Relaxed structures: amorphous Si58B24Ge18 oxide

A learned potential made each cell by melting and quenching, and DFT then relaxed it at 0 K.

A cell of the glass, with its volume free (B8Ge6O64Si20), relaxed in r2SCAN+rVV10:
98
Lattice="11.2992 0 0 0 11.2992 0 0 0 11.2992" pbc="T T T"
O 9.009 4.433 0.121
O 0.362 4.623 0.155
O 4.993 4.183 0.433
O 10.262 6.792 0.521
O 9.463 10.768 0.616
Si 10.279 5.186 0.766
Ge 0.276 7.925 0.765
B 1.975 11.127 0.788
O 4.751 1.317 0.927
O 0.665 0.14 1.008
O 2.163 2.828 0.968
O 7.321 0.859 1.133
O 1.692 7.199 1.504
O 4.789 8.031 1.477
Si 10.668 10.734 1.676
O 2.738 10.526 1.768
Si 6.065 1.443 1.921
O 11 9.152 1.864
Si 5.151 4.141 2.038
O 6.281 3.017 2.298
O 10.327 4.847 2.34
O 5.507 5.647 2.507
Si 2.435 2.798 2.583
O 3.803 3.629 2.801
B 1.94 6.725 2.761
Si 4.732 7.06 2.762
O 10.258 0.27 3.001
O 2.497 1.309 3.244
O 3.214 6.688 3.211
O 5.954 0.632 3.307
O 1.209 3.59 3.26
Si 2.641 10.968 3.332
Si 0.169 4.809 3.484
O 0.951 6.213 3.558
B 10.305 1.242 3.962
O 9.42 2.296 3.952
O 5.36 7.846 4.026
O 1.43 10.106 4.001
O 3.891 10.482 4.229
O 8.05 4.46 4.748
O 10.674 4.519 4.84
Ge 5.375 11.2 4.768
O 11.239 1.194 4.97
Si 9.38 3.563 4.999
O 5.317 5.463 5.41
O 6.561 10.098 5.403
O 5.971 2.801 5.478
O 10.701 9.35 5.518
Si 1.012 9.596 5.488
Ge 5.333 7.19 5.65
Ge 6.641 4.393 5.756
O 1.694 8.236 5.997
O 4.967 0.826 6.198
B 9.795 9.933 6.371
Si 0.1 0.657 6.495
B 5.569 2.006 6.523
O 9.451 3.049 6.538
O 6.779 7.679 6.454
O 1.301 10.854 6.507
O 4.113 7.816 6.713
Si 7.095 9.253 6.692
O 8.688 9.271 6.727
O 10.012 11.189 6.885
O 2.456 5.871 7.112
Si 2.583 7.48 7.124
O 0.512 4.633 7.437
O 7.065 4.612 7.44
B 1.876 4.69 7.466
O 0.389 1.816 7.566
Ge 10.744 3.285 7.71
O 5.795 2.341 7.824
O 2.69 3.62 7.828
O 6.459 9.763 8.081
Si 6.294 3.708 8.55
O 2.216 8.043 8.591
B 2.584 2.88 8.979
O 5.05 4.545 9.133
O 9.904 3.664 9.151
O 3.675 2.259 9.525
O 5.063 0.016 9.642
Si 6.267 10.251 9.6
O 1.419 2.968 9.731
O 7.294 3.339 9.756
B 2.12 8.349 9.921
O 7.633 10.962 10.091
Si 8.82 3.297 10.274
Si 4.431 5.067 10.517
O 0.858 8.431 10.488
Ge 4.037 0.959 10.647
O 2.809 4.937 10.64
O 4.871 6.6 10.604
O 5.867 9.027 10.589
O 3.23 8.616 10.675
O 9.112 1.8 10.794
O 2.512 0.163 10.886
Si 1.682 3.831 11.078
Si 4.68 8.094 11.16
Si 8.366 0.453 11.288

A cell of the glass, with its volume free (B8Ge6O64Si20), relaxed in r2SCAN+rVV10:
98
Lattice="11.3651 0 0 0 11.3651 0 0 0 11.3651" pbc="T T T"
Si 7.296 1.114 0.035
O 1.223 2.073 0.073
Si 5.826 5.129 0.562
O 4.239 5.351 0.594
O 9.251 7.024 0.629
Si 3.149 10.744 0.568
O 9.766 9.519 0.698
O 7.909 2.307 0.928
O 6.62 6.493 0.977
O 6.936 11.23 1.009
O 10.851 3.989 1.089
O 11.046 0.287 1.252
Si 0.987 1.212 1.44
O 4.385 10.125 1.424
O 2.253 0.225 1.617
Si 8.126 6.423 1.604
O 6.098 3.968 1.682
O 8.499 4.858 1.69
Si 7.64 3.521 1.945
Si 10.555 10.266 1.884
Ge 5.866 10.579 2.217
O 0.405 9.294 2.372
Ge 0.218 3.816 2.675
O 1.739 4.663 2.738
O 0.744 2.134 2.757
O 6.508 9.124 2.869
O 8.08 7.09 3.093
O 9.631 10.555 3.184
O 5.659 0.363 3.531
O 7.999 3.084 3.455
O 0.755 6.9 3.648
Si 0.745 8.5 3.749
O 10.377 4.333 3.826
Si 7.282 8.209 3.961
Ge 2.08 5.749 4.056
O 3.911 4.289 4.174
O 3.409 6.871 4.312
O 2.208 8.983 4.256
Si 9.137 3.553 4.527
B 4.557 3.36 4.642
B 3.258 8.198 4.633
Si 9.679 9.902 4.684
O 10.972 8.95 4.816
O 8.309 9.083 4.848
Si 5.996 0.905 5.013
O 5.256 2.376 5.112
O 6.236 7.657 5.072
O 9.827 2.248 5.188
O 7.556 1.071 5.316
O 4.181 8.797 5.433
O 1.582 5.001 5.564
O 8.31 4.377 5.67
O 9.754 11.062 5.794
B 5.415 8.425 5.869
Si 9.027 1.114 5.986
O 5.446 0 6.221
O 9.146 6.66 6.941
Si 2.182 4.946 7.049
O 3.6 4.133 7.067
O 5.805 8.939 7.087
Ge 8.902 4.954 7.212
B 10.223 7.399 7.289
O 10.411 4.118 7.373
O 10.071 8.752 7.447
O 0.089 6.831 7.498
Si 5.907 10.499 7.526
O 9 1.49 7.576
O 2.368 6.469 7.673
B 1.292 7.245 8.03
O 7.441 10.676 8.006
O 1.268 4.101 8.101
O 5.931 3.957 8.272
B 11.304 3.959 8.378
Si 4.335 3.728 8.458
O 8.043 4.869 8.737
B 9.956 9.206 8.715
Ge 8.729 0.223 8.75
O 4.994 11.032 8.755
O 4.075 2.183 8.869
O 1.385 8.291 8.92
O 10.09 10.542 8.97
B 6.802 4.504 9.179
O 3.773 4.789 9.523
O 10.888 3.633 9.645
Si 4.684 0.94 9.717
O 9.682 8.293 9.711
O 8.473 0.779 10.356
O 6 1.505 10.497
O 6.446 4.666 10.492
Si 1.733 8.224 10.525
O 2.872 7.095 10.671
O 3.649 0.429 10.82
Si 3.124 5.51 10.805
Ge 0.498 3.622 11.086
O 1.695 4.863 11.088
O 2.306 9.594 11.158
O 0.343 7.823 11.271
Si 10.117 8.159 11.265

A cell of the glass, with its volume free (B8Ge7O66Si20), relaxed in r2SCAN+rVV10:
101
Lattice="11.1384 0 0 0 11.1384 0 0 0 11.1384" pbc="T T T"
Si 0.265 9.739 0.041
O 7.503 9.173 0.264
O 10.163 8.76 0.444
B 4.996 7.517 0.511
O 0.193 0.105 0.597
O 6.514 0.448 0.592
O 1.695 9.184 0.587
O 3.566 11.083 0.583
O 2.19 2.146 0.707
B 10.308 5.217 0.76
O 9.157 0.921 0.888
B 10.501 1.139 0.905
Si 3.672 1.535 0.893
O 4.231 8.54 0.923
O 0.083 6.273 0.973
O 11.016 2.367 1.217
Si 8.757 8.73 1.224
Si 3.112 9.671 1.231
B 1.175 2.822 1.284
O 5.788 6.773 1.319
Ge 7.619 1.272 1.639
O 7.369 2.976 1.637
O 9.465 4.683 1.646
O 8.328 7.266 1.732
O 1.409 4.005 1.958
O 4.233 1.81 2.374
Si 6.97 6.716 2.432
Si 8.275 4.025 2.487
O 8.979 9.691 2.481
O 3.029 9.827 2.842
O 7.257 5.199 2.908
O 7.467 0.51 3.234
O 9.987 0.785 3.547
Si 1.099 4.246 3.531
Si 8.805 10.789 3.628
O 6.591 7.577 3.745
O 8.877 3.242 3.775
Si 4.466 1.494 3.933
O 0.227 5.543 3.913
O 0.344 2.882 3.969
B 3.755 10.03 3.991
O 4.702 11.033 4.103
Si 10.055 2.244 4.278
O 5.628 2.532 4.444
O 2.477 4.267 4.393
O 10.885 8.118 4.536
O 3.113 1.768 4.795
O 3.509 9.211 5.053
O 8.922 10.021 5.055
O 5.549 5.478 5.215
Ge 0.242 6.601 5.315
Ge 6.457 6.968 5.395
Si 2.769 3.163 5.544
Ge 10.512 9.438 5.622
Ge 5.606 3.798 5.681
O 1.889 6.786 5.84
O 0.32 10.917 5.825
O 9.928 1.984 5.868
O 8.064 6.718 5.999
O 5.714 8.295 6.22
O 4.047 3.59 6.445
O 1.5 3.002 6.5
Si 4.236 8.903 6.47
O 10.483 5.847 6.638
O 6.933 3.443 6.713
Si 10.663 0.849 6.773
B 2.579 6.75 7.012
O 10.974 8.552 7.063
O 3.39 7.816 7.329
O 4.39 10.265 7.34
Ge 8.938 6.225 7.43
O 6.814 0.267 7.536
O 9.508 11.081 7.487
B 1.173 2.64 7.777
O 2.528 5.669 7.835
O 0.409 1.524 7.945
Si 7.607 3.48 8.186
Si 8.239 0.575 8.258
O 8.538 4.785 8.311
O 6.172 6.303 8.273
Si 5.376 11.127 8.265
O 8.532 2.157 8.353
O 4.722 1.447 8.588
O 9.039 7.541 8.639
Ge 10.627 8.318 8.748
O 1.575 3.362 8.842
Si 2.585 4.621 9.041
O 4.066 4.046 9.217
B 5.59 6.712 9.273
O 6.494 3.308 9.36
O 0.52 7.085 9.436
Si 4.982 2.761 9.534
O 0.09 9.75 9.551
O 5.705 10.272 9.633
O 8.201 11.011 9.709
O 4.938 7.183 10.287
O 2.076 5.327 10.415
O 10.511 4.803 10.573
Si 0.59 5.948 10.567
Si 6.974 10.49 10.626
O 4.667 2.298 11.033

A cell of the glass, with its volume free (B8Ge6O64Si20), relaxed in r2SCAN+rVV10:
98
Lattice="11.1748 0 0 0 11.1748 0 0 0 11.1748" pbc="T T T"
Ge 2.556 10.61 0.051
O 10.039 1.185 0.438
O 9.657 5.685 0.558
O 3.968 0.194 0.717
B 4.303 4.021 0.867
O 3.607 5.187 1.049
O 7.732 7.718 1.105
Si 9.225 11.134 1.076
O 2.001 9.46 1.208
Ge 9.205 6.927 1.642
O 7.797 0.45 1.697
O 10.455 8.111 1.758
O 4.894 3.321 1.893
B 4.079 0.346 2.081
O 2.141 7.103 2.236
O 10.192 10.647 2.286
Si 3.258 5.961 2.426
O 5.296 0.274 2.635
Si 2.148 8.681 2.62
O 2.929 0.527 2.814
Si 6.82 0.656 2.978
O 7.098 4.727 3.011
O 4.65 6.619 2.967
Si 10.46 9.208 2.96
O 9.128 6.316 3.237
Ge 5.843 3.579 3.333
O 3.613 8.954 3.332
O 2.672 4.899 3.479
O 0.827 9.08 3.523
O 6.755 2.135 3.623
O 6.391 8.517 3.632
Si 4.863 7.983 3.828
O 9.153 8.965 3.952
Si 8.151 5.36 4.063
O 7.269 10.846 4.168
Si 2.439 0.96 4.295
O 0.833 0.695 4.39
Si 7.611 9.298 4.404
O 2.729 2.518 4.496
O 9.214 1.244 4.691
Si 3.203 4.023 4.724
O 4.847 4.018 4.715
O 11.143 3.072 4.843
O 9.109 4.274 4.761
Si 10.805 1.509 5.079
B 10.426 4.213 5.099
O 7.258 6.204 5.106
O 4.624 7.692 5.384
O 3.222 0.166 5.458
O 11.091 5.23 5.722
O 7.464 9.073 6.014
O 2.57 4.66 6.063
B 7.224 6.42 6.446
Ge 8.777 1.211 6.451
O 10.549 1.121 6.671
B 4.897 7.308 6.656
Si 1.118 4.899 6.775
Si 3.057 0.223 7.079
O 8.199 2.75 7.08
O 6.043 6.696 7.071
B 7.215 9.921 7.07
O 8.356 6.287 7.191
O 7.84 11.132 7.215
O 1.884 1.263 7.422
O 2.733 9.869 7.476
O 0.716 3.583 7.62
O 3.97 7.545 7.612
O 4.453 0.779 7.724
O 1.209 6.17 7.761
O 6.293 9.518 7.998
B 4.966 1.952 8.213
O 4.278 3.149 8.191
Si 1.136 2.247 8.456
Si 3.278 8.722 8.456
Ge 7.536 3.049 8.698
O 6.209 1.924 8.773
Si 8.359 5.986 8.785
O 7.262 4.765 9.018
O 11.008 1.648 9.189
O 9.8 5.35 9.151
Si 1.865 6.328 9.235
O 3.114 5.29 9.304
B 5.742 9.506 9.254
O 2.252 7.897 9.407
O 4.387 9.412 9.438
Si 3.468 3.727 9.479
O 2.155 2.791 9.614
O 8.169 7.408 9.568
O 1.83 10.934 9.805
O 8.584 2.464 9.939
Si 10.114 2.221 10.392
O 0.825 5.942 10.418
O 6.461 9.491 10.408
Si 10.602 5.153 10.549
O 4.383 3.485 10.797
Ge 7.907 8.644 10.799
O 10.815 3.595 10.881
O 9.032 9.954 11.124

A cell of the glass, with its volume free (B10Ge6O67Si20), relaxed in r2SCAN+rVV10:
103
Lattice="11.9124 0 0 0 11.9124 0 0 0 11.9124" pbc="T T T"
O 7.255 1.918 0.311
O 9.191 3.646 0.318
O 1.675 4.37 0.326
B 9.894 4.787 0.505
B 6.344 9.543 0.716
O 11.467 7.642 0.872
O 5.114 2.625 1.113
B 6.065 7.11 1.115
B 6.338 2.027 1.326
O 5.798 8.435 1.334
O 10.962 4.811 1.356
O 7.032 10.382 1.565
Si 1.872 4.901 1.845
O 1.744 6.516 1.887
O 6.619 6.36 2.121
Si 0.62 7.672 2.075
O 1.322 9.143 2.133
O 2.907 1.818 2.336
Si 4.053 2.979 2.311
O 3.35 4.43 2.319
O 6.645 1.579 2.6
B 11.333 4.295 2.564
O 0.76 4.22 2.82
Si 7.164 9.989 3.167
O 7.739 8.465 3.297
Si 7.426 6.886 3.44
O 1.403 11.773 3.424
O 10.414 3.928 3.487
O 11.792 7.402 3.514
O 8.755 5.972 3.595
Ge 1.558 10.04 3.619
Si 2.529 1.011 3.695
B 5.99 2.031 3.738
O 4.934 2.892 3.671
O 5.705 10.217 3.842
O 8.222 10.905 3.979
O 3.897 0.273 4.192
O 3.155 9.697 4.225
Si 9.275 4.65 4.369
O 8.105 3.556 4.598
Si 4.37 10.69 4.62
O 2.049 2.153 4.74
B 0.029 8.064 4.71
O 6.574 6.632 4.784
O 0.409 9.389 4.769
O 6.439 1.666 4.972
O 9.011 1.122 5.315
Si 7.84 2.247 5.52
Si 8.61 11.457 5.451
O 4.401 7.65 5.803
O 0.037 3.933 5.929
O 9.845 4.971 5.855
O 11.718 7.404 5.901
Si 6.002 7.435 6.041
Ge 1.084 2.538 6.112
O 2.106 7.236 6.056
O 9.782 10.537 6.104
O 6.759 8.854 6.245
O 4.644 10.702 6.228
O 0.151 1.096 6.434
B 10.713 4.136 6.508
O 7.381 11.486 6.523
B 3.368 7.151 6.553
B 0.88 7.049 6.666
Ge 6.173 10.341 6.982
O 7.743 2.614 7.106
O 6.18 6.614 7.418
O 2.073 2.903 7.513
O 10.358 3.502 7.677
O 3.6 6.586 7.78
Ge 10.164 10.11 7.753
O 0.748 6.565 7.925
Ge 11.559 0.685 8.058
O 9.994 8.374 8.168
O 11.708 10.853 8.159
O 9.829 0.923 8.26
Ge 9.042 2.484 8.259
Si 5.027 6.665 8.561
O 6.035 10.312 8.713
Si 1.408 2.957 9.001
O 0.55 1.593 9.249
O 0.453 4.272 9.182
O 9.072 10.397 9.158
Si 0.831 5.849 9.353
O 5.025 8.038 9.435
O 5.32 5.404 9.485
Si 9.103 8.789 9.514
O 7.579 8.264 9.606
Si 6.195 9.104 9.797
O 8.446 2.718 9.868
O 2.583 3.123 10.099
O 2.294 5.786 10.089
O 11.741 6.608 10.348
O 9.863 8.386 10.875
Si 2.695 4.48 10.988
Si 5.568 5.193 11.058
Si 7.937 3.108 11.349
O 6.837 4.267 11.252
O 6.202 9.76 11.284
Si 10.708 7.142 11.455
O 4.168 4.621 11.597
O 9.63 5.944 11.735
O 5.823 6.601 11.801

A cell of the glass, with its volume free (B8Ge6O64Si20), relaxed in r2SCAN+rVV10:
98
Lattice="10.9274 0 0 0 10.9274 0 0 0 10.9274" pbc="T T T"
Ge 7.648 8.249 0.44
O 7.62 0.228 0.531
Si 1.764 2.114 0.681
B 10.456 8.196 0.693
O 3.119 7.993 0.81
O 9.253 8.808 0.814
O 2.724 3.309 1.219
O 0.576 8.744 1.327
O 5.778 4.328 1.408
O 1.251 5.422 1.351
O 0.837 1.411 1.761
O 7.753 2.655 1.905
O 6.721 8.542 1.907
Si 2.067 8.562 1.926
Ge 7.836 0.941 2.087
Si 2.372 4.555 2.198
O 2.642 10.001 2.388
Si 6.903 3.924 2.518
O 9.415 0.406 2.596
O 7.904 5.205 2.571
O 3.573 5.412 2.804
O 6.615 0.122 3.021
Si 10.811 1.074 3.026
O 1.846 7.627 3.201
Si 6.611 9.437 3.281
O 10.334 5.085 3.427
O 1.689 3.888 3.496
O 8.971 7.321 3.57
Si 8.885 5.718 3.737
O 10.435 2.46 3.776
Si 2.354 10.676 3.836
O 0.765 0.057 3.911
O 3.167 1.134 4.039
O 6.479 3.551 3.989
Si 0.217 3.877 4.098
O 5.242 9.087 4.061
B 3.836 5.657 4.177
O 7.799 9.184 4.368
B 1.867 7.18 4.488
B 8.644 8.162 4.605
O 4.918 5.216 4.794
O 2.913 6.414 4.905
O 2.89 9.627 4.973
B 5.622 3.97 5.105
O 4.717 2.891 5.348
O 8.462 5.381 5.254
O 0.799 7.391 5.327
Si 3.953 1.538 5.422
Si 4.479 9.581 5.414
O 0.28 4.091 5.693
O 4.833 0.192 5.812
O 9.165 7.936 5.857
O 10.866 9.812 6.007
Si 10.702 8.211 6.249
O 0.024 1.593 6.398
O 6.397 4.201 6.359
O 2.818 1.827 6.58
Si 7.913 4.583 6.554
O 4.894 8.516 6.599
Si 10.49 3.099 6.725
O 8.88 3.262 6.719
Ge 10.652 0.106 7.197
O 2.447 8.734 7.429
B 3.237 2.274 7.797
O 3.697 6.065 7.795
Ge 3.869 7.802 7.815
O 9.053 0.236 7.874
O 8.236 5.5 7.935
O 0.024 8.017 7.868
O 0.089 3.471 8.204
O 2.997 3.548 8.251
Si 1.233 8.961 8.461
O 0.769 10.526 8.525
O 3.9 1.368 8.575
B 8.482 1.054 8.789
Si 3.234 4.987 8.92
O 7.164 0.811 9.05
O 9.193 2.035 9.505
O 1.777 5.52 9.518
Si 10.381 3.098 9.618
O 4.13 8.074 9.562
Ge 8.098 5.34 9.659
O 1.785 8.534 9.908
O 6.936 4.092 9.956
O 7.022 9.148 10.003
Si 4.189 1.223 10.148
O 4.353 4.909 10.109
O 9.858 4.62 10.212
Si 6.686 10.726 10.224
B 3.046 8.215 10.39
O 5.082 10.835 10.414
O 0.678 2.806 10.597
O 5.063 2.448 10.699
Ge 0.546 5.659 10.724
Si 5.517 3.985 10.785
O 7.657 6.59 10.761
O 10.504 7.078 10.784
O 2.746 1.078 10.878
